Relaxed structures: amorphous B60H20Si20 at 2.270 g/cm³

A learned potential made each cell by melting and quenching, and DFT then relaxed it at 0 K.

A cell of the glass, at a fixed density (69 B, 23 H and 23 Si atoms), relaxed in r2SCAN+rVV10:
115
Lattice="10.1157 0 0 0 10.1157 0 0 0 10.1157" pbc="T T T"
H 4.324 5.435 0.221
B 1.949 7.406 0.221
H 9.123 9.916 0.187
B 6.921 3.237 0.34
H 3.623 0.958 0.429
B 0.394 8.078 0.521
B 3.181 8.694 0.553
B 0.044 9.691 0.749
B 1.148 0.959 0.823
Si 3.89 4.132 0.801
B 7.838 4.763 0.792
B 2.769 0.252 0.858
B 7.872 1.827 0.86
B 9.661 4.56 0.96
Si 9.738 2.431 1.052
Si 7.108 6.708 1.271
Si 7.193 0.014 1.354
B 1.146 6.949 1.665
B 2.819 7.469 1.738
H 2.801 4.448 1.793
B 5.402 3.458 1.885
B 7.106 2.924 2.061
B 0.324 0.431 2.249
H 5.514 0.967 2.194
B 0.277 5.574 2.206
B 2.033 0.808 2.344
Si 4.562 6.679 2.277
B 0.095 8.669 2.27
B 2.933 9.267 2.37
B 9.745 3.952 2.545
B 7.018 4.873 2.627
Si 8.137 8.418 2.672
H 9.548 1.019 2.774
B 5.778 2.043 2.753
B 5.249 4.896 2.875
H 9.529 6.095 2.87
B 1.662 7.957 2.996
H 3.934 9.387 3.002
B 8.213 3.713 3.231
Si 2.71 2.498 3.308
B 1.327 9.579 3.319
B 4.581 3.135 3.621
Si 1.257 4.268 3.733
Si 6.092 7.749 3.718
H 7.956 1.138 3.844
B 7.312 2.14 3.883
B 6.253 5.694 4.124
B 7.828 5.068 4.303
H 9.945 1.84 4.412
B 5.586 1.882 4.427
Si 1.284 6.59 4.417
B 4.883 4.75 4.596
H 5.061 0.805 4.651
H 2.915 1.809 4.79
B 7.984 3.464 4.934
H 3.939 5.369 5.001
B 1.187 9.9 4.959
Si 9.107 6.459 5.071
H 3.637 9.386 5.099
B 0.324 1.24 5.294
Si 6.207 9.502 5.324
B 2.046 1.19 5.419
B 5.116 3.25 5.372
B 6.692 2.561 5.54
H 8.97 3.31 5.567
B 6.546 4.414 5.582
Si 8.363 8.613 5.724
B 2.751 9.794 5.799
Si 1.158 3.942 6.049
B 9.898 9.813 6.018
H 5.118 7.297 6.053
H 4.377 2.954 6.361
H 6.958 1.862 6.461
B 1.189 2.061 6.571
Si 1.718 7.034 6.67
B 1.276 8.973 6.691
B 9.768 1.321 6.901
Si 3.193 4.018 7.115
Si 9.898 5.481 7.086
B 5.486 7.833 7.058
B 2.555 1.025 7.173
B 5.748 9.543 7.226
B 7.151 8.437 7.341
B 2.881 9.376 7.372
Si 6.978 5.06 7.503
H 3.527 1.607 7.551
B 0.058 9.928 7.71
Si 3.519 6.118 7.761
B 8.955 2.417 7.853
B 4.316 8.832 7.97
B 0.9 1.323 8.106
H 6.422 2.493 8.075
B 6.532 6.952 8.136
B 8.953 4.089 8.263
B 1.66 9.849 8.344
H 9.416 9.394 8.44
B 6.942 9.808 8.491
B 4.824 7.248 8.572
B 5.241 10.03 8.839
B 6.149 3.389 8.891
H 4.964 3.553 8.874
Si 7.668 1.499 8.989
Si 1.602 5.838 9.015
H 4.852 1.008 9.084
B 7.42 8.15 9.058
Si 2.451 3.421 9.223
B 7.478 4.364 9.337
B 0.261 4.029 9.548
B 0.894 2.248 9.568
B 8.977 5.203 9.655
B 4.592 8.591 9.717
Si 9.008 7.216 9.76
B 5.987 7.438 9.828
B 1.621 9.322 9.935
B 6.246 9.176 9.996

A cell of the glass, at a fixed density (69 B, 23 H and 23 Si atoms), relaxed in r2SCAN+rVV10:
115
Lattice="10.1157 0 0 0 10.1157 0 0 0 10.1157" pbc="T T T"
B 2.412 1.876 0.035
H 4.866 1.85 0.3
B 4.106 9.563 0.329
H 0.089 1.021 0.389
Si 8.097 2.545 0.448
B 8.571 6.562 0.353
B 2.504 0.163 0.593
Si 7.06 8.039 0.603
B 0.176 6.839 0.825
Si 6.591 4.412 0.862
B 4.404 5.688 0.873
Si 2.291 6.933 0.947
Si 2.357 3.578 0.994
Si 9.941 3.909 1.206
H 9.356 9.566 1.194
H 4.668 9.334 1.333
B 9.257 5.757 1.726
H 2.283 0.069 1.76
B 7.59 1.151 1.809
B 7.572 6.036 1.756
B 4.689 4.328 1.946
B 7.022 9.615 1.96
H 4.964 1.193 2.071
B 8.696 9.916 2.26
B 5.99 0.845 2.509
H 0.894 0.621 2.684
H 9.293 2.587 2.727
B 3.289 3.387 2.692
B 4.569 6.093 2.667
B 2.911 6.993 2.819
H 3.373 2.208 2.926
Si 0.194 7.037 2.903
B 8.739 1.604 3.118
Si 1.342 4.107 3.209
B 10.023 0.335 3.272
B 7.009 2.031 3.261
Si 6.324 3.912 3.316
Si 6.52 6.902 3.272
B 7.583 8.733 3.486
B 9.399 8.768 3.482
B 6.123 9.547 3.476
B 4.287 4.416 3.599
H 4.858 9.066 3.672
B 1.683 6.017 3.906
B 3.502 5.96 4.042
H 8.965 5.21 4.082
Si 3.361 8.446 4.137
B 6.106 0.974 4.269
B 9.549 1.277 4.657
B 7.779 1.441 4.759
B 10.019 9.707 4.834
H 5.164 1.303 4.917
B 8.575 8.733 5.044
B 7.077 9.781 5.031
Si 0.342 3.011 5.077
B 6.868 4.766 5.072
B 8.52 5.43 5.164
B 7.021 6.426 5.18
Si 4.265 3.555 5.395
B 2.507 5.688 5.393
H 7.75 2.505 5.604
B 1.111 6.779 5.568
Si 1.521 8.863 5.562
B 8.681 0.249 5.748
Si 2.378 2.416 5.836
Si 4.25 6.913 5.755
B 8.416 7.216 5.836
H 6.35 9.434 5.899
B 7.738 3.743 6.172
B 5.969 3.94 6.334
B 9.785 6.126 6.259
B 9.421 4.369 6.373
B 5.866 5.825 6.428
B 2.775 4.517 6.596
H 4.521 8.966 6.666
H 1.741 3.945 6.895
B 7.015 7.141 6.864
H 4.842 1.385 7.053
Si 2.406 6.674 7.141
H 6.531 8.209 7.071
B 2.14 9.628 7.334
B 2.337 1.296 7.405
B 8.704 6.888 7.518
Si 8.998 0.685 7.66
B 6.883 3.408 7.706
B 3.959 9.268 7.668
B 4.064 0.904 7.819
B 8.498 3.916 7.894
B 5.634 4.677 7.873
B 9.635 5.34 7.929
B 0.893 0.558 8.133
H 9.249 7.898 8.065
H 6.824 2.207 8.211
B 6.465 6.156 8.235
Si 3.709 4.649 8.335
B 2.647 8.328 8.382
H 3.973 3.027 8.485
B 8.218 2.333 8.56
H 0.832 3.082 8.554
B 1.473 2.094 8.701
B 3.192 2.096 8.672
H 6.057 0.07 8.846
Si 8.113 9.01 8.835
B 6.98 4.689 8.886
B 8.218 5.829 8.918
B 4.885 9.985 8.957
B 4.2 8.408 9.157
B 1.426 9.354 9.242
Si 0.817 5.331 9.654
Si 5.36 6.956 9.722
B 1.073 0.873 9.855
B 4.042 1.156 9.907
B 2.886 5.202 10.065
B 2.758 8.565 10.074
Si 9.95 8.564 10.094

A cell of the glass, at a fixed density (69 B, 23 H and 23 Si atoms), relaxed in r2SCAN+rVV10:
115
Lattice="10.1157 0 0 0 10.1157 0 0 0 10.1157" pbc="T T T"
Si 6.07 3.853 0.099
H 7.546 8.785 0.139
H 10.041 9.598 0.304
Si 7.533 6.177 0.448
H 9.598 7.77 0.446
B 2.711 0.589 0.592
B 3.98 9.456 0.559
B 9.413 5.138 0.671
H 1.66 8.308 0.785
Si 4.264 5.061 0.929
H 1.505 6.455 1.125
B 4.363 1 1.172
B 9.23 6.906 1.164
Si 8.234 1.793 1.268
Si 2.172 3.706 1.317
H 4.329 7.26 1.334
B 2.407 8.989 1.404
H 6.306 9.377 1.355
B 7.24 4.48 1.609
B 0.508 6.06 1.634
B 2.834 1.85 1.707
B 8.89 3.691 1.687
B 5.226 9.648 1.744
B 4.007 8.31 1.78
B 1.668 0.44 1.923
B 0.348 4.371 1.892
Si 9.869 0.663 2.225
H 5.535 6.417 2.247
B 6.678 6.08 2.265
B 7.92 7.281 2.287
H 7.562 8.432 2.369
B 3.294 4.937 2.539
B 5.219 0.748 2.874
B 9.532 6.96 2.935
B 7.782 3.464 2.995
B 3.886 1.896 3.073
B 1.839 9.452 3.127
B 3.027 8.171 3.173
Si 7.012 1.534 3.257
B 6.734 4.735 3.286
B 0.587 5.654 3.286
B 9.576 3.98 3.459
Si 9.486 8.893 3.468
B 4.572 9.111 3.461
B 2.471 0.95 3.56
Si 2.494 6.283 3.725
Si 4.096 3.737 3.757
H 5.69 4.439 3.811
B 7.633 6.287 3.764
H 0.921 9.1 3.924
Si 10.046 2.077 4.06
H 5.488 8.442 4.061
B 4.087 0.668 4.189
H 1.698 1.651 4.313
B 9.357 5.654 4.28
B 3.024 9.406 4.346
B 8.04 4.59 4.359
Si 6.435 7.225 5.096
B 7.587 0.828 5.157
H 4.5 1.138 5.187
B 8.801 9.574 5.266
B 9.245 1.113 5.612
B 4.138 4.441 5.623
H 1.832 3.54 5.724
B 3.099 5.967 5.671
B 5.047 5.933 5.836
H 9.488 7.492 6.087
Si 2.139 9.135 6.135
Si 7.496 4.002 6.204
Si 9.862 5.877 6.201
H 4.625 8.25 6.238
B 7.256 8.775 6.281
B 2.515 4.236 6.43
B 7.926 1.994 6.46
B 0.103 9.85 6.469
B 4.209 7.199 6.644
B 8.983 8.515 6.583
Si 6.119 0.573 6.713
H 4.306 2.328 6.704
B 5.583 4.524 6.656
B 1.649 5.798 6.813
B 2.521 7.242 6.837
H 0.16 2.671 6.985
B 4.115 3.447 7.07
B 9.597 1.714 7.224
Si 3.809 0.122 7.34
B 8.543 5.182 7.454
B 5.37 6.059 7.613
B 7.934 8.293 7.893
H 1.849 2.378 8.097
B 2.592 3.379 8.083
B 9.682 8.91 8.111
B 6.551 9.259 8.111
B 0.403 0.382 8.153
B 8.043 2.034 8.237
B 1.528 4.683 8.191
Si 7.259 6.457 8.23
B 3.951 7.073 8.311
B 5.339 4.456 8.354
H 0.258 7.986 8.463
H 7.743 3.126 8.616
B 6.731 0.827 8.692
Si 2.258 0.904 8.79
Si 9.763 4.708 8.836
Si 2.093 6.509 8.844
B 9.608 1.606 8.947
B 4.089 3.391 8.872
Si 4.683 8.798 8.914
B 4.092 5.558 9.136
B 7.844 9.404 9.287
B 2.732 4.373 9.517
B 9.503 10.024 9.458
B 8.147 0.976 9.605
H 0.107 2.454 9.562
Si 5.219 1.852 9.706

A cell of the glass, at a fixed density (69 B, 23 H and 23 Si atoms), relaxed in r2SCAN+rVV10:
115
Lattice="10.1157 0 0 0 10.1157 0 0 0 10.1157" pbc="T T T"
H 6.139 8.456 0.004
B 0.497 0.565 0.119
B 6.635 4.947 0.171
B 2.191 10.03 0.21
B 7.056 1.497 0.332
B 0.417 5.148 0.387
B 0.757 8.971 0.542
H 7.727 0.561 0.619
B 7.579 3.336 0.557
B 4.979 4.507 0.576
Si 3.631 5.908 0.642
Si 7.581 6.648 0.633
B 5.279 1.494 0.67
H 0.053 1.391 0.857
Si 4.116 9.915 0.911
H 2.228 2.07 1.011
B 1.894 5.324 1.252
B 9.473 6.135 1.308
Si 9.314 3.902 1.443
B 4.82 3.033 1.456
B 6.259 4.058 1.623
B 6.403 2.367 1.67
B 2.116 2.614 2.124
Si 0.247 7.818 2.107
B 2.027 4.254 2.468
B 3.633 3.18 2.643
Si 2.378 6.964 2.592
H 6.879 1.713 2.661
Si 6.43 7.354 2.722
Si 4.293 8.4 2.689
H 8.791 0.423 2.782
B 0.593 3.185 2.762
H 3.475 0.62 2.939
H 0.755 0.635 2.974
B 2.988 1.664 3.228
B 1.262 1.651 3.281
Si 6.092 5.011 3.349
Si 8.991 5.253 3.601
B 9.354 8.332 3.729
B 4.119 4.412 3.846
B 0.824 4.569 3.754
B 2.39 5.377 3.821
B 8.699 9.901 3.788
B 7.483 8.442 4.068
H 5.102 1.942 4.248
Si 6.786 2.027 4.276
B 3.978 2.606 4.296
B 0.673 2.973 4.539
B 8.551 7.008 4.542
B 7.598 3.858 4.551
B 7.343 0.144 4.835
B 2.138 1.809 4.802
Si 3.7 9.01 4.904
B 10.088 9.483 4.897
B 3.338 5.201 5.155
H 0.933 7.299 5.245
B 8.923 0.551 5.341
B 1.54 4.696 5.336
B 9.944 7.813 5.285
Si 1.746 0.018 5.488
B 4.278 3.816 5.495
Si 9.127 2.565 5.551
H 7.299 4.304 5.633
B 7.107 7.357 5.647
Si 3.854 6.95 5.811
B 6.607 9.032 5.766
H 5.369 3.888 5.89
B 3.31 2.493 5.99
B 1.658 2.976 6.005
B 5.805 6.511 6.305
B 8.726 7.154 6.26
B 5.059 9.535 6.284
H 5.216 0.616 6.445
B 2.842 4.119 6.42
B 9.337 8.982 6.511
B 7.841 10.015 6.504
H 5.871 5.397 6.683
Si 0.755 5.99 6.665
H 3.69 1.748 6.827
H 8.95 6.162 6.93
H 1.076 2.575 6.96
B 7.749 8.362 7.014
H 5.779 2.867 7.137
B 2.43 7.111 7.221
H 7.527 0.63 7.393
B 1.522 0.042 7.495
Si 5.494 8.011 7.601
B 0.158 9.171 7.843
Si 9.135 2.35 7.947
Si 2.502 5.211 8.04
B 1.742 8.45 8
H 7.771 4.759 8.077
H 3.117 6.739 8.24
Si 4.72 0.018 8.31
B 5.962 3.015 8.288
H 4.874 5.293 8.358
B 0.111 0.705 8.464
Si 10.094 4.631 8.557
B 2.74 9.813 8.648
B 7.125 4.136 8.871
B 1.703 1.026 9.012
B 7.434 2.426 9.014
H 3.736 2.653 9.018
B 5.84 1.531 9.133
B 5.445 4.508 9.056
Si 8.117 8.184 9.095
B 0.461 7.996 9.21
B 9.62 9.457 9.456
B 9.69 6.445 9.626
B 5.058 8.572 9.591
Si 2.252 2.795 9.656
B 4.749 2.927 9.7
B 2.196 8.416 9.688
B 2.015 4.719 9.825
B 3.712 7.677 10

A cell of the glass, at a fixed density (69 B, 23 H and 23 Si atoms), relaxed in r2SCAN+rVV10:
115
Lattice="10.1157 0 0 0 10.1157 0 0 0 10.1157" pbc="T T T"
Si 9.619 9.121 0.074
H 3.818 7.271 0.349
H 6.322 7.649 0.531
H 2.354 9.489 0.501
Si 3.196 4.829 0.597
Si 0.051 1.545 0.675
H 5.303 2.526 0.872
H 4.694 0.034 0.961
Si 1.669 6.455 1.159
H 9.055 6.069 1.312
Si 0.161 4.703 1.408
H 7.853 3.496 1.457
H 6.382 5.706 1.53
Si 2.285 2.744 1.55
B 5.391 2.95 1.985
B 9.612 8.387 2.007
H 1.27 0.014 2.065
B 4.369 4.428 2.129
Si 6.433 8.395 2.135
Si 7.345 0.396 2.158
B 0.394 2.865 2.205
B 7.08 3.491 2.337
B 9.507 6.673 2.318
B 6.017 4.931 2.369
B 0.945 7.555 2.687
B 3.802 2.896 2.83
B 8.213 7.753 2.894
B 0.727 9.413 2.857
B 6.526 1.988 2.989
B 8.787 9.461 3.184
H 2.197 4.737 3.312
B 4.636 5.545 3.404
B 3.341 4.403 3.537
H 8.32 5.187 3.517
Si 4.78 7.515 3.46
B 7.222 4.609 3.621
H 3.214 8.266 3.637
H 4.51 0.723 3.672
B 4.917 1.848 3.654
B 7.738 2.916 3.825
B 8.765 6.377 3.783
Si 9.68 2.314 3.9
B 1.859 8.344 3.89
B 9.865 0.316 4.173
H 2.222 0.633 4.376
B 1.042 6.997 4.479
B 1.37 9.883 4.453
B 3.811 3.053 4.61
B 6.396 2.128 4.717
B 5.946 5.219 4.702
B 8.191 7.719 4.76
B 4.22 4.787 4.955
Si 1.403 5.191 5.004
B 6.974 3.812 5.094
B 8.645 9.509 5.057
H 4.507 9.486 5.188
B 0.738 3.273 5.316
B 9.572 6.58 5.257
Si 6.313 7.188 5.278
B 5.332 3.521 5.479
B 1.431 8.495 5.579
B 0.175 9.721 5.729
Si 2.448 2.095 5.83
Si 7.259 0.686 5.915
B 9.501 8.177 6.033
B 9.507 3.151 6.33
B 7.953 3.814 6.431
B 4.336 9.362 6.356
H 1.85 5.592 6.571
Si 3.457 5.798 6.586
H 4.811 1.861 6.684
Si 9.23 5.359 6.776
B 2.627 8.807 6.779
B 3.054 0.407 6.855
B 5.566 8.107 6.888
B 8.18 2.12 6.955
B 0.918 2.816 6.971
B 3.894 7.663 7.224
B 4.611 0.82 7.276
B 6.044 9.878 7.309
Si 5.33 3.307 7.449
H 6.447 5.428 7.491
Si 0.256 0.257 7.608
B 7.448 4.834 7.746
B 9.682 2.102 7.788
B 7.177 3.147 7.85
B 2.106 3.207 8.026
Si 8.776 8.513 7.998
B 6.685 8.419 8.152
B 2.128 9.864 8.155
B 0.585 3.911 8.417
Si 3.591 4.395 8.438
B 5.259 7.295 8.406
B 2.549 8.171 8.422
B 0.111 5.565 8.47
H 5.376 6.141 8.614
B 3.555 0.654 8.701
B 5.31 0.828 8.779
B 8.221 2.121 8.759
B 8.512 5.596 8.858
H 5.629 1.887 9.211
Si 0.969 7.21 9.166
B 6.335 9.739 9.186
B 7.917 3.913 9.263
B 9.592 2.861 9.395
H 3.578 1.656 9.48
Si 1.971 1.944 9.512
H 8.037 6.493 9.478
B 4.031 8.008 9.547
B 2.97 9.364 9.601
B 9.636 4.522 9.669
B 5.762 8.275 9.691
Si 7.816 0.568 9.994
B 4.714 9.71 9.965
H 7.106 4.038 10.107

A cell of the glass, at a fixed density (69 B, 23 H and 23 Si atoms), relaxed in r2SCAN+rVV10:
115
Lattice="10.1157 0 0 0 10.1157 0 0 0 10.1157" pbc="T T T"
B 1.518 7.937 0.065
B 5.401 2.775 0.225
B 8.89 0.785 0.272
B 6.899 5.323 0.354
Si 5.013 0.88 0.727
B 2.07 1.259 0.749
B 5.389 6.459 0.684
Si 8.669 6.064 0.922
B 4.181 5.29 1.098
H 5.418 7.571 1.121
B 3.244 0.146 1.235
B 1.268 4.14 1.17
B 9.756 4.485 1.219
B 2.499 8.712 1.191
B 6.539 3.661 1.252
B 4.813 3.746 1.538
B 1.444 2.45 1.739
H 9.229 3.308 1.674
B 8.582 0.016 1.82
B 5.804 5.17 1.791
B 1.699 7.383 1.79
Si 2.444 5.571 1.948
H 7.274 3.127 2.018
Si 8.177 8.06 2.124
Si 6.628 0.341 2.295
B 2.589 1.345 2.403
B 0.206 3.5 2.416
H 5.254 9.037 2.522
H 6.099 5.524 2.893
Si 3.817 2.809 2.994
Si 0.23 7.471 3.126
Si 2.627 8.552 3.262
B 9.356 9.451 3.306
H 8.551 2.06 3.464
H 4.126 6.287 3.484
B 4.556 8.891 3.536
H 6.731 3.188 3.726
H 7.919 4.612 3.716
B 0.117 4.214 4.007
Si 2.354 4.37 4.008
H 10.072 1.222 4.092
B 4.026 7.283 4.129
B 0.885 9.186 4.064
Si 1.959 0.76 4.201
B 6.054 0.85 4.16
Si 7.433 7.997 4.285
B 8.865 1.618 4.52
B 10.04 5.98 4.487
B 4.681 2.004 4.57
B 6.372 2.454 4.56
B 8.587 4.817 4.676
B 5.476 8.105 4.674
B 8.466 9.829 4.892
B 4.875 9.923 4.902
B 1.063 3.252 5.105
B 0.293 1.723 5.215
B 8.548 6.604 5.197
B 7.388 1.194 5.316
B 6.669 9.779 5.297
B 9.539 3.251 5.395
H 5.093 4.347 5.411
B 2.883 7.442 5.417
B 3.493 0.905 5.49
Si 1.76 5.876 5.634
B 5.402 3.116 5.766
B 4.554 7.198 5.814
Si 1.07 8.47 5.907
H 9.043 9.524 5.905
H 0.369 0.988 6.149
B 3.927 2.477 6.125
H 3.213 3.426 6.113
B 7.6 5.442 6.076
B 6.961 2.663 6.197
B 10.028 6.871 6.17
B 8.153 3.835 6.294
Si 5.63 5.632 6.252
B 5.365 8.744 6.391
B 4.073 9.863 6.641
B 3.465 8.314 6.731
B 8.454 6.723 6.907
Si 1.136 3.611 7.029
H 1.138 9.354 7.111
H 6.188 8.458 7.186
B 3.599 1.252 7.264
H 4.433 5.074 7.319
H 7.841 7.646 7.331
Si 6.961 1.004 7.361
B 5.252 2.362 7.388
B 9.23 3.394 7.575
B 1.302 5.645 7.626
B 8.271 4.973 7.71
B 5.071 0.585 7.838
B 9.768 6.313 7.886
H 3.172 7.976 7.925
Si 1.847 1.751 8.102
B 10.086 4.685 8.346
B 5.065 4.965 8.392
H 6.269 7.212 8.6
B 5.515 3.389 8.707
B 6.84 4.771 8.714
Si 2.524 6.708 8.904
H 5.118 0.157 9.021
Si 8.31 2.111 8.976
H 2.844 9.726 8.996
B 5.924 6.241 9.175
Si 9.78 7.441 9.536
B 4.234 5.907 9.571
H 6.808 8.952 9.646
Si 0.535 0.693 9.692
B 6.923 3.352 9.719
Si 2.341 3.178 9.85
B 0.489 4.341 9.849
B 4.155 4.041 9.854
Si 8.257 9.123 9.952
B 2.191 9.725 9.988
